Computed properties of Sc3RuCoAl4 (P-6)

This crystal was derived from Sc3RuCoGa4 (P-6; itself a constructed crystal) by replacing Ga by Al.

r2SCAN: meta-GGA DFT (VASP), gave the structure
PBEsol: plane-wave DFT (VASP), relaxed for itself
MACE-MPA-0: machine-learned potential, relaxed for itself
LDA: plane-wave DFT (GPAW), at the r2SCAN geometry

Computing times, on virtual CPUs of a shared AMD EPYC server
Method | k-points | One run
r2SCAN (VASP) | 5×5×9 | not given
r2SCAN (GPAW) | 5×5×9 | 11 min on 8 CPUs
PBEsol (VASP) | 5×5×9 | not given
LDA (GPAW) | 5×5×9 | 3.7 min on 2 CPUs
r2SCAN+rVV10 (VASP) | 5×5×9 | not given
MACE-MPA-0 | n/a | under 1 s on 1 CPU
PBEsol+DMFT (w2dynamics) | 12×6×6 | not given
One run is the wall time to compute the 9-atom cell from scratch, at fixed geometry with those k-points, plus any analysis of its bands, orbitals and charges, which differs between methods. DMFT's k-points and times are for primitive cells, which can have fewer atoms, and one run covers its bands and all the iterations of its loop.

The properties listed below are for a state with no moment on Co. The density of states is a broadened average over interpolated bands, and can be 20% or more from the value at the Fermi level itself.

{"space_group": "P-6 (No. 174)", "abc_angstrom": [7.398, 7.398, 3.197], "angles": [90, 90, 120], "sites": [["Sc", "3j", 0.2976, 0.256, 0], ["Co", "1b", 0, 0, 0.5], ["Al", "1f", 0.6667, 0.3333, 0.5], ["Al", "3k", 0.061, 0.4, 0.5], ["Ru", "1c", 0.3333, 0.6667, 0]]}

Property | Method and value
Formation energy (eV/atom) | r2SCAN gives −0.561, PBEsol gives −0.549, MACE-MPA-0 gives −0.579
Volume per atom (Å³) | r2SCAN gives 16.84, PBEsol gives 16.55, MACE-MPA-0 gives 16.73
Bulk modulus (GPa) | MACE-MPA-0 gives 108
Density of states within 0.4 eV of E_F (states/eV per atom) | r2SCAN gives 0.54, PBEsol gives 0.59, LDA gives 0.60

It has no band gap in r2SCAN. Dynamical mean-field theory (PBEsol+DMFT in w2dynamics; U = 7.3 eV and J = 0.88 eV on Co d; U = 4.7 eV and J = 0.62 eV on Ru d) describes the paramagnet at 600 K. Such results depend on U and J. The paramagnet is a Fermi liquid. It has a mass enhancement of 1.1 and no large unscreened d moment.

At 0 K, MACE-MPA-0 finds no imaginary vibration in a supercell of 36 atoms.